Relaxed structures from a DFT study of an adlayer of Cp on Mo/N-terminated β-Mo2N(001)

They can include metastable forms and reference structures, such as a clean host or a free molecule. Learned potentials proposed many of the starting structures, and made any amorphous part.

A slab (C20H20Mo72N36), relaxed in rev-vdW-DF2 with the first 72 atoms held:
148
Lattice="12.0037 0 0 -3.0009 9.0027 0 0 0 27.5" pbc="T T F"
Mo 1.511 1.5 6
Mo 7.512 1.5 6
Mo -1.49 4.501 6
Mo 4.511 4.501 6
Mo 1.51 7.502 6
Mo 7.512 7.502 6
N 0.01 0 6.094
N 6.012 0 6.094
N 3.011 3.001 6.094
N 9.013 3.001 6.094
N 0.01 6.002 6.094
N 6.012 6.002 6.094
Mo 4.511 1.5 6.189
Mo 10.513 1.5 6.189
Mo 1.511 4.501 6.189
Mo 7.512 4.501 6.189
Mo -1.49 7.502 6.189
Mo 4.511 7.502 6.189
Mo 3.011 0 7.997
Mo 9.013 0 7.997
Mo 0.01 3.001 7.997
Mo 6.012 3.001 7.997
Mo 3.011 6.002 7.997
Mo 9.013 6.002 7.997
N 1.511 1.5 8.091
N 7.512 1.5 8.091
N -1.49 4.501 8.091
N 4.511 4.501 8.091
N 1.51 7.502 8.091
N 7.512 7.502 8.091
Mo 0.01 0 8.185
Mo 6.012 0 8.185
Mo 3.011 3.001 8.185
Mo 9.013 3.001 8.185
Mo 0.01 6.002 8.185
Mo 6.012 6.002 8.185
Mo 4.511 1.5 9.993
Mo 10.513 1.5 9.993
Mo 1.511 4.501 9.993
Mo 7.512 4.501 9.993
Mo -1.49 7.502 9.993
Mo 4.511 7.502 9.993
N 3.011 0 10.088
N 9.013 0 10.088
N 0.01 3.001 10.088
N 6.012 3.001 10.088
N 3.011 6.002 10.088
N 9.013 6.002 10.088
Mo 1.511 1.5 10.182
Mo 7.512 1.5 10.182
Mo -1.49 4.501 10.182
Mo 4.511 4.501 10.182
Mo 1.51 7.502 10.182
Mo 7.512 7.502 10.182
Mo 0.01 0 11.99
Mo 6.012 0 11.99
Mo 3.011 3.001 11.99
Mo 9.013 3.001 11.99
Mo 0.01 6.002 11.99
Mo 6.012 6.002 11.99
N 4.511 1.5 12.084
N 10.513 1.5 12.084
N 1.511 4.501 12.084
N 7.512 4.501 12.084
N -1.49 7.502 12.084
N 4.511 7.502 12.084
Mo 3.011 0 12.178
Mo 9.013 0 12.178
Mo 0.01 3.001 12.178
Mo 6.012 3.001 12.178
Mo 3.011 6.002 12.178
Mo 9.013 6.002 12.178
N -0.002 0.015 14.04
N 6.015 0.004 14.046
N 3.012 2.989 14.036
N 9.007 2.992 14.037
N 0.023 5.999 14.021
N 6.036 5.991 14.017
Mo -1.484 4.486 14.073
Mo 4.529 4.489 14.134
Mo 1.51 7.514 14.137
Mo 7.529 7.512 14.096
Mo 1.474 1.525 14.166
Mo 7.492 1.515 14.201
Mo 1.487 4.457 14.229
Mo -1.481 7.529 14.23
Mo 4.495 7.495 14.232
Mo 4.553 1.539 14.26
Mo 10.547 1.526 14.272
Mo 7.517 4.459 14.264
Mo -0.016 3.026 16.003
Mo -0.049 6.04 16.035
Mo 3.022 6.048 15.955
Mo 5.976 6.047 16.026
Mo 9.077 6.063 16.013
Mo -0.068 8.966 15.959
Mo 9.099 2.908 16.102
Mo 3.115 3.014 16.119
Mo 5.959 2.987 16.063
N 10.494 4.478 16.142
Mo -2.835 8.949 16.138
Mo 3.104 8.882 16.14
Mo 5.939 8.907 16.073
N 4.516 4.564 16.22
N 1.448 7.527 16.233
N 7.556 7.523 16.163
N 7.496 1.519 16.298
N 1.547 1.601 16.261
C -1.33 6.755 17.758
C 3.76 7.309 17.759
C 5.239 7.332 17.755
C -1.358 8.23 17.824
H 4.318 1.183 18.036
H 9.771 1.552 18.034
H 3.22 6.337 17.996
H 0.336 2.167 18.098
H -0.425 6.185 18.142
H 5.801 6.407 18.097
H -0.425 8.795 18.101
C 4.381 2.26 18.159
C 9.393 6.297 18.312
C 10.143 2.51 18.405
C -0.454 2.881 18.351
C 5.626 2.959 18.417
C 5.632 8.574 18.429
C 3.306 8.486 18.501
C -2.605 8.616 18.501
H 6.578 2.45 18.554
C 3.299 3.088 18.588
H 9.19 5.277 18.623
H 2.296 2.719 18.797
C 8.717 7.418 18.815
H 6.615 8.775 18.84
C 7.459 0.176 18.931
H 2.315 8.603 18.938
H 0.212 0.556 19.012
C 5.264 4.157 19.129
C 3.888 4.241 19.223
C -0.244 3.84 19.383
H 7.792 7.354 19.385
C 9.558 3.239 19.464
H 5.98 4.868 19.544
H 7.456 1.044 19.587
H 0.715 4.295 19.633
H 3.329 5.033 19.721
H 8.512 3.194 19.769
C 10.552 4.05 20.058
H 10.395 4.743 20.883

A slab (C25H25Mo72N36), relaxed in rev-vdW-DF2 with the first 72 atoms held:
158
Lattice="12.0037 0 0 -3.0009 9.0027 0 0 0 27.5" pbc="T T F"
Mo 1.511 1.5 6
Mo 7.512 1.5 6
Mo -1.49 4.501 6
Mo 4.511 4.501 6
Mo 1.51 7.502 6
Mo 7.512 7.502 6
N 0.01 0 6.094
N 6.012 0 6.094
N 3.011 3.001 6.094
N 9.013 3.001 6.094
N 0.01 6.002 6.094
N 6.012 6.002 6.094
Mo 4.511 1.5 6.189
Mo 10.513 1.5 6.189
Mo 1.511 4.501 6.189
Mo 7.512 4.501 6.189
Mo -1.49 7.502 6.189
Mo 4.511 7.502 6.189
Mo 3.011 0 7.997
Mo 9.013 0 7.997
Mo 0.01 3.001 7.997
Mo 6.012 3.001 7.997
Mo 3.011 6.002 7.997
Mo 9.013 6.002 7.997
N 1.511 1.5 8.091
N 7.512 1.5 8.091
N -1.49 4.501 8.091
N 4.511 4.501 8.091
N 1.51 7.502 8.091
N 7.512 7.502 8.091
Mo 0.01 0 8.185
Mo 6.012 0 8.185
Mo 3.011 3.001 8.185
Mo 9.013 3.001 8.185
Mo 0.01 6.002 8.185
Mo 6.012 6.002 8.185
Mo 4.511 1.5 9.993
Mo 10.513 1.5 9.993
Mo 1.511 4.501 9.993
Mo 7.512 4.501 9.993
Mo -1.49 7.502 9.993
Mo 4.511 7.502 9.993
N 3.011 0 10.088
N 9.013 0 10.088
N 0.01 3.001 10.088
N 6.012 3.001 10.088
N 3.011 6.002 10.088
N 9.013 6.002 10.088
Mo 1.511 1.5 10.182
Mo 7.512 1.5 10.182
Mo -1.49 4.501 10.182
Mo 4.511 4.501 10.182
Mo 1.51 7.502 10.182
Mo 7.512 7.502 10.182
Mo 0.01 0 11.99
Mo 6.012 0 11.99
Mo 3.011 3.001 11.99
Mo 9.013 3.001 11.99
Mo 0.01 6.002 11.99
Mo 6.012 6.002 11.99
N 4.511 1.5 12.084
N 10.513 1.5 12.084
N 1.511 4.501 12.084
N 7.512 4.501 12.084
N -1.49 7.502 12.084
N 4.511 7.502 12.084
Mo 3.011 0 12.178
Mo 9.013 0 12.178
Mo 0.01 3.001 12.178
Mo 6.012 3.001 12.178
Mo 3.011 6.002 12.178
Mo 9.013 6.002 12.178
N 3.017 3.008 14.019
N 8.995 3.006 14.021
N 0.025 5.988 14.021
N 6.008 6.014 14.031
N -2.979 8.984 14.015
N 6.016 0.002 14.062
Mo 1.526 1.497 14.069
Mo 10.479 4.505 14.06
Mo 7.523 1.502 14.188
Mo 10.513 1.493 14.227
Mo 4.48 4.508 14.153
Mo -1.473 7.471 14.237
Mo 1.516 7.494 14.198
Mo 7.506 7.492 14.162
Mo 4.517 1.496 14.27
Mo 1.532 4.543 14.261
Mo 7.476 4.465 14.279
Mo 4.513 7.466 14.286
Mo -0.041 2.975 15.922
Mo 3.018 0.116 16.023
Mo 6.028 3.016 16.027
Mo 9.111 6.082 16.007
Mo 8.916 8.994 16.028
Mo 9.095 0.054 16.066
N 1.442 1.499 16.135
Mo 9.114 2.862 16.108
Mo 3.006 2.955 16.093
N 10.477 4.508 16.131
Mo 6.074 5.827 16.116
Mo -0.041 6.025 16.104
Mo 3.052 6.056 16.055
Mo 3.04 8.849 16.144
N 4.453 4.469 16.25
N 7.465 1.456 16.27
N 7.47 7.425 16.257
N 1.443 7.488 16.303
C 10.696 2.269 17.725
H -1.472 7.984 17.651
C 10.786 0.797 17.764
H 4.988 7.639 17.773
H 7.56 5.327 17.915
C -1.572 6.936 17.935
H 4.712 1.802 17.992
H -0.394 2.9 17.966
H 7.082 2.857 18.032
C 3.924 7.573 17.997
H 11.756 0.35 18.133
C 3.633 1.736 18.078
C 6.581 5.017 18.316
C 2.957 0.493 18.375
C 9.462 2.639 18.414
C 6.354 3.579 18.43
H 3.963 5.398 18.422
C -0.44 6.18 18.429
C 3.358 6.3 18.416
H 0.584 6.555 18.445
C 9.584 0.322 18.455
C 2.799 2.814 18.52
C 9.267 6.465 18.617
H 0.507 8.578 18.559
H 6.518 0.646 18.735
H 3.155 3.819 18.72
H 8.331 7.015 18.665
C 3.214 8.607 18.686
H 9.234 3.632 18.787
C 8.88 1.449 18.907
H 6.493 8.335 18.895
C 1.785 0.845 19.137
C 1.68 2.22 19.2
C -0.94 5.312 19.441
C 6.088 5.594 19.528
C 2.426 6.593 19.452
H 1.131 0.129 19.637
H 8.024 1.428 19.578
C 9.691 5.501 19.574
C 2.327 7.973 19.603
H 0.905 2.775 19.729
C 5.72 3.35 19.669
H 6.092 6.65 19.795
H -0.335 4.634 20.043
H 5.431 2.382 20.08
H 1.907 5.85 20.057
C 5.548 4.585 20.328
H 9.037 5.014 20.299
H 1.693 8.489 20.324
H 5.069 4.728 21.296

A slab (C25H25Mo72N36), relaxed in rev-vdW-DF2 with the first 72 atoms held:
158
Lattice="12.0037 0 0 -3.0009 9.0027 0 0 0 27.5" pbc="T T F"
Mo 1.511 1.5 6
Mo 7.512 1.5 6
Mo -1.49 4.501 6
Mo 4.511 4.501 6
Mo 1.51 7.502 6
Mo 7.512 7.502 6
N 0.01 0 6.094
N 6.012 0 6.094
N 3.011 3.001 6.094
N 9.013 3.001 6.094
N 0.01 6.002 6.094
N 6.012 6.002 6.094
Mo 4.511 1.5 6.189
Mo 10.513 1.5 6.189
Mo 1.511 4.501 6.189
Mo 7.512 4.501 6.189
Mo -1.49 7.502 6.189
Mo 4.511 7.502 6.189
Mo 3.011 0 7.997
Mo 9.013 0 7.997
Mo 0.01 3.001 7.997
Mo 6.012 3.001 7.997
Mo 3.011 6.002 7.997
Mo 9.013 6.002 7.997
N 1.511 1.5 8.091
N 7.512 1.5 8.091
N -1.49 4.501 8.091
N 4.511 4.501 8.091
N 1.51 7.502 8.091
N 7.512 7.502 8.091
Mo 0.01 0 8.185
Mo 6.012 0 8.185
Mo 3.011 3.001 8.185
Mo 9.013 3.001 8.185
Mo 0.01 6.002 8.185
Mo 6.012 6.002 8.185
Mo 4.511 1.5 9.993
Mo 10.513 1.5 9.993
Mo 1.511 4.501 9.993
Mo 7.512 4.501 9.993
Mo -1.49 7.502 9.993
Mo 4.511 7.502 9.993
N 3.011 0 10.088
N 9.013 0 10.088
N 0.01 3.001 10.088
N 6.012 3.001 10.088
N 3.011 6.002 10.088
N 9.013 6.002 10.088
Mo 1.511 1.5 10.182
Mo 7.512 1.5 10.182
Mo -1.49 4.501 10.182
Mo 4.511 4.501 10.182
Mo 1.51 7.502 10.182
Mo 7.512 7.502 10.182
Mo 0.01 0 11.99
Mo 6.012 0 11.99
Mo 3.011 3.001 11.99
Mo 9.013 3.001 11.99
Mo 0.01 6.002 11.99
Mo 6.012 6.002 11.99
N 4.511 1.5 12.084
N 10.513 1.5 12.084
N 1.511 4.501 12.084
N 7.512 4.501 12.084
N -1.49 7.502 12.084
N 4.511 7.502 12.084
Mo 3.011 0 12.178
Mo 9.013 0 12.178
Mo 0.01 3.001 12.178
Mo 6.012 3.001 12.178
Mo 3.011 6.002 12.178
Mo 9.013 6.002 12.178
N 5.992 0.014 14.015
N 3 3.023 14.035
N 9.033 3 14.028
N 6.025 5.99 14.024
Mo 7.524 7.486 14.048
N -2.984 8.998 14
Mo 7.5 1.508 14.075
N 0.004 6.006 14.061
Mo 1.49 7.501 14.147
Mo 1.479 1.501 14.15
Mo -1.476 4.482 14.218
Mo 4.518 4.514 14.18
Mo 4.515 7.488 14.224
Mo 4.48 1.503 14.251
Mo 10.547 1.503 14.262
Mo 1.504 4.481 14.281
Mo 7.521 4.486 14.273
Mo -1.512 7.488 14.295
Mo 5.976 8.933 15.934
Mo 3.034 0.036 16.017
Mo 6.111 3.026 16.025
Mo 9.053 6.072 16.005
Mo 3.041 8.907 16.027
N 7.497 1.437 16.149
Mo 3.063 2.88 16.102
Mo 8.972 2.968 16.097
Mo 0.062 3.065 16.076
Mo 3.067 6.075 16.057
Mo 5.887 6.058 16.109
N 7.527 7.467 16.104
Mo 8.999 8.997 16.091
N 1.471 1.489 16.247
Mo 0.019 5.839 16.158
N 1.424 7.461 16.227
N 4.488 4.442 16.268
N 10.432 4.448 16.327
C 5.306 7.616 17.748
H 1.994 4.505 17.81
C 3.838 7.739 17.769
H 4.411 2.545 17.945
C 0.916 4.483 17.986
H 5.966 8.496 18.008
H 1.391 8.989 18.001
C 7.866 3.625 18.107
H 8.113 4.685 18.059
H 3.404 8.711 18.144
H 1.049 0.152 18.206
H -1.855 6.576 18.162
C 9.127 8.572 18.326
C 3.518 0.552 18.351
C 3.543 2.017 18.362
C 6.511 3.145 18.354
C 5.641 6.349 18.405
C 3.326 6.525 18.406
H 0.815 2.319 18.549
C 8.764 2.614 18.543
C 0.306 3.276 18.52
C 9.284 7.138 18.527
H 9.836 2.741 18.613
H 5.716 3.849 18.58
C 0.223 5.61 18.578
H 0.59 6.634 18.616
C 4.427 5.766 18.832
H 6.615 6.1 18.809
H 2.34 6.435 18.849
C 6.656 1.913 19.092
C 7.995 1.586 19.178
C 11.195 0.009 19.327
H 4.346 4.856 19.427
H 10.892 1.039 19.484
H 5.827 1.357 19.53
C -0.593 3.697 19.547
C 2.893 0.149 19.57
C 2.932 2.428 19.568
C -0.665 5.078 19.563
C 8.484 6.767 19.611
H 8.407 0.705 19.668
H 2.762 3.454 19.891
H -0.277 8.127 19.895
H 8.402 5.765 20.036
C 7.805 7.92 20.094
H -1.268 5.673 20.244
C 2.522 1.289 20.29
H 10.911 3.046 20.261
H 7.098 7.934 20.924
H 1.989 1.296 21.24

A slab (C25H25Mo72N36), relaxed in rev-vdW-DF2 with the first 72 atoms held:
158
Lattice="12.0037 0 0 -3.0009 9.0027 0 0 0 27.5" pbc="T T F"
Mo 1.511 1.5 6
Mo 7.512 1.5 6
Mo -1.49 4.501 6
Mo 4.511 4.501 6
Mo 1.51 7.502 6
Mo 7.512 7.502 6
N 0.01 0 6.094
N 6.012 0 6.094
N 3.011 3.001 6.094
N 9.013 3.001 6.094
N 0.01 6.002 6.094
N 6.012 6.002 6.094
Mo 4.511 1.5 6.189
Mo 10.513 1.5 6.189
Mo 1.511 4.501 6.189
Mo 7.512 4.501 6.189
Mo -1.49 7.502 6.189
Mo 4.511 7.502 6.189
Mo 3.011 0 7.997
Mo 9.013 0 7.997
Mo 0.01 3.001 7.997
Mo 6.012 3.001 7.997
Mo 3.011 6.002 7.997
Mo 9.013 6.002 7.997
N 1.511 1.5 8.091
N 7.512 1.5 8.091
N -1.49 4.501 8.091
N 4.511 4.501 8.091
N 1.51 7.502 8.091
N 7.512 7.502 8.091
Mo 0.01 0 8.185
Mo 6.012 0 8.185
Mo 3.011 3.001 8.185
Mo 9.013 3.001 8.185
Mo 0.01 6.002 8.185
Mo 6.012 6.002 8.185
Mo 4.511 1.5 9.993
Mo 10.513 1.5 9.993
Mo 1.511 4.501 9.993
Mo 7.512 4.501 9.993
Mo -1.49 7.502 9.993
Mo 4.511 7.502 9.993
N 3.011 0 10.088
N 9.013 0 10.088
N 0.01 3.001 10.088
N 6.012 3.001 10.088
N 3.011 6.002 10.088
N 9.013 6.002 10.088
Mo 1.511 1.5 10.182
Mo 7.512 1.5 10.182
Mo -1.49 4.501 10.182
Mo 4.511 4.501 10.182
Mo 1.51 7.502 10.182
Mo 7.512 7.502 10.182
Mo 0.01 0 11.99
Mo 6.012 0 11.99
Mo 3.011 3.001 11.99
Mo 9.013 3.001 11.99
Mo 0.01 6.002 11.99
Mo 6.012 6.002 11.99
N 4.511 1.5 12.084
N 10.513 1.5 12.084
N 1.511 4.501 12.084
N 7.512 4.501 12.084
N -1.49 7.502 12.084
N 4.511 7.502 12.084
Mo 3.011 0 12.178
Mo 9.013 0 12.178
Mo 0.01 3.001 12.178
Mo 6.012 3.001 12.178
Mo 3.011 6.002 12.178
Mo 9.013 6.002 12.178
N 6.017 0.002 14.048
N 3.018 3.003 14.018
N 8.999 3.011 14.026
N 0.025 5.989 14.02
N 6.003 6.012 14.023
N -2.983 8.987 14.017
Mo 1.526 1.505 14.114
Mo 4.489 4.509 14.136
Mo 10.49 4.504 14.073
Mo 7.501 7.476 14.135
Mo 7.519 1.505 14.182
Mo 10.533 1.515 14.23
Mo -1.482 7.475 14.232
Mo 1.501 7.496 14.168
Mo 4.528 1.488 14.279
Mo 1.537 4.537 14.265
Mo 7.481 4.468 14.288
Mo 4.503 7.47 14.298
Mo 9.101 0.045 16.035
Mo 11.947 0.016 16.028
Mo 3.036 0.111 16.044
Mo -0.049 2.981 15.952
Mo 6.026 3.039 16.026
Mo 3.013 6.038 16.029
Mo 9.101 6.083 16.014
Mo 9.103 2.845 16.116
Mo 3.016 2.936 16.101
N 10.472 4.502 16.147
Mo 6.065 5.866 16.11
Mo -0.055 6.033 16.103
Mo 3.05 8.864 16.122
N 1.45 1.504 16.19
N 4.451 4.485 16.224
N 7.485 7.444 16.225
N 7.452 1.461 16.265
N 1.449 7.5 16.27
H -1.38 8 17.687
C 10.809 0.777 17.792
C 10.688 2.245 17.775
H 7.51 5.443 17.921
C -1.494 6.942 17.925
H 4.835 1.736 17.98
H -0.428 2.893 18.038
H 7.078 2.954 18.04
H 4.475 8.366 17.991
C 3.753 1.697 18.063
H 4.137 5.829 18.095
H 11.765 0.338 18.192
C 6.537 5.112 18.319
C 9.566 0.26 18.374
C 3.06 0.477 18.408
C 9.41 2.577 18.405
C 6.35 3.67 18.447
C -0.399 6.159 18.443
C 3.313 6.506 18.355
C 3.531 7.951 18.361
C 2.947 2.812 18.474
H 0.632 6.506 18.499
C 9.299 6.457 18.525
H 8.4 7.064 18.611
H 0.605 8.567 18.639
H 3.359 3.8 18.663
C 8.798 1.363 18.788
H 9.145 3.553 18.797
H 6.45 8.255 18.763
C 1.894 0.882 19.161
C 1.819 2.26 19.181
H 7.851 1.295 19.32
C -0.957 5.263 19.407
C 9.675 5.465 19.482
C 6.018 5.69 19.521
C 2.521 6.214 19.496
C 2.863 8.465 19.499
H 1.218 0.196 19.673
H 1.05 2.847 19.684
C 5.712 3.44 19.682
H 5.82 0.506 19.802
H 2.209 5.219 19.812
H 5.984 6.748 19.776
H -0.386 4.565 20.019
H 5.432 2.476 20.103
H 8.985 4.982 20.175
C 2.237 7.404 20.179
C 5.5 4.677 20.327
H 1.618 7.497 21.071
H 5.006 4.816 21.287

A slab (C25H25Mo72N36), relaxed in rev-vdW-DF2 with the first 72 atoms held:
158
Lattice="12.0037 0 0 -3.0009 9.0027 0 0 0 27.5" pbc="T T F"
Mo 1.511 1.5 6
Mo 7.512 1.5 6
Mo -1.49 4.501 6
Mo 4.511 4.501 6
Mo 1.51 7.502 6
Mo 7.512 7.502 6
N 0.01 0 6.094
N 6.012 0 6.094
N 3.011 3.001 6.094
N 9.013 3.001 6.094
N 0.01 6.002 6.094
N 6.012 6.002 6.094
Mo 4.511 1.5 6.189
Mo 10.513 1.5 6.189
Mo 1.511 4.501 6.189
Mo 7.512 4.501 6.189
Mo -1.49 7.502 6.189
Mo 4.511 7.502 6.189
Mo 3.011 0 7.997
Mo 9.013 0 7.997
Mo 0.01 3.001 7.997
Mo 6.012 3.001 7.997
Mo 3.011 6.002 7.997
Mo 9.013 6.002 7.997
N 1.511 1.5 8.091
N 7.512 1.5 8.091
N -1.49 4.501 8.091
N 4.511 4.501 8.091
N 1.51 7.502 8.091
N 7.512 7.502 8.091
Mo 0.01 0 8.185
Mo 6.012 0 8.185
Mo 3.011 3.001 8.185
Mo 9.013 3.001 8.185
Mo 0.01 6.002 8.185
Mo 6.012 6.002 8.185
Mo 4.511 1.5 9.993
Mo 10.513 1.5 9.993
Mo 1.511 4.501 9.993
Mo 7.512 4.501 9.993
Mo -1.49 7.502 9.993
Mo 4.511 7.502 9.993
N 3.011 0 10.088
N 9.013 0 10.088
N 0.01 3.001 10.088
N 6.012 3.001 10.088
N 3.011 6.002 10.088
N 9.013 6.002 10.088
Mo 1.511 1.5 10.182
Mo 7.512 1.5 10.182
Mo -1.49 4.501 10.182
Mo 4.511 4.501 10.182
Mo 1.51 7.502 10.182
Mo 7.512 7.502 10.182
Mo 0.01 0 11.99
Mo 6.012 0 11.99
Mo 3.011 3.001 11.99
Mo 9.013 3.001 11.99
Mo 0.01 6.002 11.99
Mo 6.012 6.002 11.99
N 4.511 1.5 12.084
N 10.513 1.5 12.084
N 1.511 4.501 12.084
N 7.512 4.501 12.084
N -1.49 7.502 12.084
N 4.511 7.502 12.084
Mo 3.011 0 12.178
Mo 9.013 0 12.178
Mo 0.01 3.001 12.178
Mo 6.012 3.001 12.178
Mo 3.011 6.002 12.178
Mo 9.013 6.002 12.178
N 6.011 0.007 14.036
N 3.025 3.003 14.023
N 9 3.007 14.034
N 0.028 5.988 14.017
N -2.981 8.982 14
Mo 1.522 1.498 14.081
Mo 10.494 4.509 14.068
N 5.999 6.015 14.051
Mo 7.497 7.486 14.138
Mo 7.513 1.5 14.193
Mo 10.522 1.502 14.222
Mo 4.492 4.513 14.19
Mo -1.494 7.466 14.234
Mo 1.503 7.492 14.15
Mo 4.514 1.483 14.282
Mo 1.546 4.539 14.256
Mo 7.49 4.462 14.27
Mo 4.479 7.477 14.293
Mo -0.044 2.974 15.934
Mo 11.938 0.014 16.008
Mo 3.022 0.108 16.031
Mo 3.015 6.065 16.043
Mo 9.094 6.06 16.012
Mo 9.108 0.033 16.069
Mo 9.114 2.828 16.119
Mo 2.997 2.951 16.1
Mo 6.059 3.066 16.065
N 10.482 4.495 16.141
Mo 6.053 5.845 16.137
Mo -0.045 6.027 16.085
Mo 3.058 8.896 16.125
N 1.444 1.499 16.15
N 7.485 7.423 16.226
N 1.451 7.516 16.245
N 7.473 1.465 16.281
N 4.427 4.476 16.297
H -1.306 7.954 17.634
C 10.771 0.744 17.749
C 10.699 2.217 17.735
H 8.013 4.62 17.726
C -1.416 6.905 17.906
H 4.712 1.834 17.989
H -0.382 2.83 17.984
C 6.952 4.556 17.968
H 4.411 8.547 18.038
H 11.737 0.269 18.103
C 3.635 1.747 18.073
H 4.028 6.03 18.067
C 9.561 0.267 18.425
C 3.002 0.488 18.397
H 6.869 2.365 18.419
C 9.48 2.584 18.45
C 3.239 6.716 18.409
C 3.443 8.159 18.384
C 2.77 2.81 18.498
C 6.362 3.325 18.458
C -0.339 6.14 18.467
H 0.706 6.448 18.471
C 9.365 6.442 18.5
H 8.462 7.042 18.535
C 6.29 5.635 18.642
H 0.592 8.604 18.62
H 3.096 3.836 18.658
H 6.681 6.641 18.707
C 8.878 1.399 18.911
H 9.281 3.568 18.852
H 6.443 8.29 18.878
C 1.815 0.82 19.148
C 1.671 2.193 19.191
C -0.907 5.278 19.448
C 5.471 3.686 19.515
C 9.721 5.488 19.497
H 1.175 0.093 19.649
H 8.02 1.348 19.578
C 5.429 5.066 19.625
C 2.493 6.423 19.569
C 2.814 8.68 19.553
H 0.878 2.732 19.709
H 5.773 0.725 19.848
H 2.199 5.428 19.905
H 4.92 2.989 20.143
H -0.346 4.598 20.089
H 9.022 5.029 20.197
H 4.848 5.632 20.349
C 2.224 7.624 20.258
H 1.64 7.715 21.173

A slab (C30H30Mo72N36), relaxed in rev-vdW-DF2 with the first 72 atoms held:
168
Lattice="12.0037 0 0 -3.0009 9.0027 0 0 0 27.5" pbc="T T F"
Mo 1.511 1.5 6
Mo 7.512 1.5 6
Mo -1.49 4.501 6
Mo 4.511 4.501 6
Mo 1.51 7.502 6
Mo 7.512 7.502 6
N 0.01 0 6.094
N 6.012 0 6.094
N 3.011 3.001 6.094
N 9.013 3.001 6.094
N 0.01 6.002 6.094
N 6.012 6.002 6.094
Mo 4.511 1.5 6.189
Mo 10.513 1.5 6.189
Mo 1.511 4.501 6.189
Mo 7.512 4.501 6.189
Mo -1.49 7.502 6.189
Mo 4.511 7.502 6.189
Mo 3.011 0 7.997
Mo 9.013 0 7.997
Mo 0.01 3.001 7.997
Mo 6.012 3.001 7.997
Mo 3.011 6.002 7.997
Mo 9.013 6.002 7.997
N 1.511 1.5 8.091
N 7.512 1.5 8.091
N -1.49 4.501 8.091
N 4.511 4.501 8.091
N 1.51 7.502 8.091
N 7.512 7.502 8.091
Mo 0.01 0 8.185
Mo 6.012 0 8.185
Mo 3.011 3.001 8.185
Mo 9.013 3.001 8.185
Mo 0.01 6.002 8.185
Mo 6.012 6.002 8.185
Mo 4.511 1.5 9.993
Mo 10.513 1.5 9.993
Mo 1.511 4.501 9.993
Mo 7.512 4.501 9.993
Mo -1.49 7.502 9.993
Mo 4.511 7.502 9.993
N 3.011 0 10.088
N 9.013 0 10.088
N 0.01 3.001 10.088
N 6.012 3.001 10.088
N 3.011 6.002 10.088
N 9.013 6.002 10.088
Mo 1.511 1.5 10.182
Mo 7.512 1.5 10.182
Mo -1.49 4.501 10.182
Mo 4.511 4.501 10.182
Mo 1.51 7.502 10.182
Mo 7.512 7.502 10.182
Mo 0.01 0 11.99
Mo 6.012 0 11.99
Mo 3.011 3.001 11.99
Mo 9.013 3.001 11.99
Mo 0.01 6.002 11.99
Mo 6.012 6.002 11.99
N 4.511 1.5 12.084
N 10.513 1.5 12.084
N 1.511 4.501 12.084
N 7.512 4.501 12.084
N -1.49 7.502 12.084
N 4.511 7.502 12.084
Mo 3.011 0 12.178
Mo 9.013 0 12.178
Mo 0.01 3.001 12.178
Mo 6.012 3.001 12.178
Mo 3.011 6.002 12.178
Mo 9.013 6.002 12.178
N 3.01 2.993 14.034
N 9.008 3.004 14.029
N 0.032 5.991 14.016
N 6.019 5.991 14.002
N -2.985 8.997 14.027
N 3.029 8.998 14.025
Mo -1.499 4.502 14.124
Mo 4.515 4.495 14.129
Mo 1.518 7.51 14.14
Mo 7.506 7.509 14.1
Mo 1.502 1.502 14.191
Mo 4.567 1.52 14.245
Mo 7.51 1.514 14.169
Mo -1.477 7.462 14.243
Mo 10.533 1.478 14.257
Mo 1.477 4.446 14.289
Mo 7.541 4.536 14.286
Mo 4.514 7.468 14.251
Mo 8.918 5.932 16.017
Mo 3.047 6.047 16.029
Mo 9.091 0.097 16.065
Mo 3.17 2.897 16.114
Mo 9.11 2.864 16.105
Mo 5.967 2.958 16.056
Mo 0.064 3.059 16.051
Mo -0.029 5.93 16.087
Mo 6.059 6.026 16.079
Mo -2.811 8.911 16.112
Mo -0.05 8.942 16.057
Mo 3.081 8.867 16.102
N 4.527 4.54 16.215
N 10.449 4.48 16.201
N 1.463 7.475 16.219
N 7.545 7.559 16.168
N 7.475 1.484 16.269
N 1.534 1.557 16.297
H -1.379 6.762 17.63
H 5.05 7.518 17.645
H 4.606 0.978 17.728
H 11.204 1.583 17.725
H 1.591 3.684 17.83
C 3.963 7.464 17.828
C -1.394 7.867 17.755
C 10.117 1.606 17.888
C 4.595 2.059 17.904
H 8.195 4.437 17.869
H 1 6.068 18.015
H 5.78 5.14 18.077
C 0.621 3.918 18.291
C 0.255 5.324 18.348
H 3.855 5.295 18.419
C 7.937 5.373 18.376
C 6.569 5.859 18.354
C 3.389 6.275 18.425
H 8.506 7.762 18.41
C -2.612 8.379 18.372
C -0.287 8.507 18.433
C 9.481 0.446 18.484
H 6.773 0.574 18.498
H 6.763 2.361 18.484
C 3.414 2.649 18.495
C 5.735 2.712 18.507
C 9.517 2.772 18.492
H 10.015 3.735 18.524
H 0.712 8.084 18.469
H 6.911 8.456 18.515
C 3.328 8.591 18.465
H 2.476 2.11 18.555
C 0.787 0.15 19.5
C 2.169 0.24 19.533
C 8.647 0.925 19.535
C 8.655 2.314 19.531
C 3.853 3.512 19.54
C 2.572 6.704 19.511
C 2.52 8.092 19.523
C 0.272 3.364 19.553
C 5.243 3.544 19.551
C -0.326 5.559 19.618
C 8.491 5.75 19.618
C 6.359 6.55 19.585
H 0.427 2.336 19.851
H 5.416 6.983 19.915
H 9.491 5.513 19.96
H -0.64 6.53 19.997
H 8.112 0.3 20.246
H 8.126 2.962 20.229
H 3.193 4.031 20.234
H 5.862 4.109 20.245
H 2.077 6.044 20.219
H 1.984 8.71 20.243
H 0.089 0.518 20.251
H 2.755 0.753 20.294
C -0.313 4.357 20.346
C 7.532 6.485 20.342
H 7.681 6.928 21.327
H -0.702 4.217 21.355
